Relaxed point defects in BaMoO4 (I41/a)

Each is one defect in a periodic cell, named by the atoms that it adds and removes. Nearby atoms may have rearranged, and its site needn't be the most stable one. Unless it was free, the lattice is the bulk crystal's, which may come from another functional.

One O vacancy (Ba10Mo10O39), relaxed in r2SCAN:
59
Lattice="8.4236 2.8079 -6.3779 -2.8079 8.4236 -6.3779 -2.8079 8.4236 6.3779" pbc="T T T"
O 5.081 11.175 -10.327
O 6.326 8.286 -10.161
O 3.482 8.321 -8.959
O 2.16 11.34 -8.979
O 3.46 13.974 -8.915
Ba 0.011 9.836 -7.998
Ba 5.627 9.82 -7.992
Mo 2.806 12.64 -7.958
O 4.11 6.336 -6.985
O 1.489 7.694 -6.982
O 4.123 11.953 -6.992
O 1.486 13.285 -6.967
O 7.158 4.897 -5.883
O 4.108 9.123 -5.803
O 1.482 10.463 -5.784
O 4.125 14.758 -5.794
O 1.528 16.122 -5.774
Mo 2.82 4.209 -4.793
Ba 0 7.003 -4.756
Ba 5.646 6.988 -4.81
Mo 2.81 9.802 -4.808
Mo -2.868 9.865 -4.762
Ba 0.002 12.623 -4.783
Mo 2.827 15.427 -4.79
O 3.504 5.509 -3.804
O 2.153 8.498 -3.804
O -2.026 11.091 -3.802
O 3.497 11.11 -3.833
O 2.143 14.118 -3.814
O 0.71 5.508 -2.604
O -0.64 8.493 -2.571
O 5 8.497 -2.604
O 0.715 11.108 -2.589
O -0.674 14.138 -2.582
Mo 0.022 4.206 -1.614
Ba 2.837 7.019 -1.599
Mo 0.019 9.817 -1.596
Mo 5.62 9.828 -1.615
Ba -2.794 12.629 -1.61
Ba 2.82 12.629 -1.623
Mo -0.004 15.443 -1.589
O 4.271 10.465 -0.667
O 1.333 3.52 -0.635
O -1.273 4.899 -0.623
O 1.314 9.142 -0.594
O -1.292 10.505 -0.619
O -4.301 14.832 -0.585
O 1.325 6.346 0.594
O -1.297 7.689 0.598
O 1.314 11.963 0.588
O -1.304 13.311 0.609
Mo 0.015 7.015 1.581
Ba -2.792 9.824 1.576
Ba 2.825 9.821 1.58
O -0.654 5.702 2.565
O 0.68 8.321 2.58
O -0.652 11.318 2.573
O -2.132 8.346 3.794
O -3.47 11.336 3.766
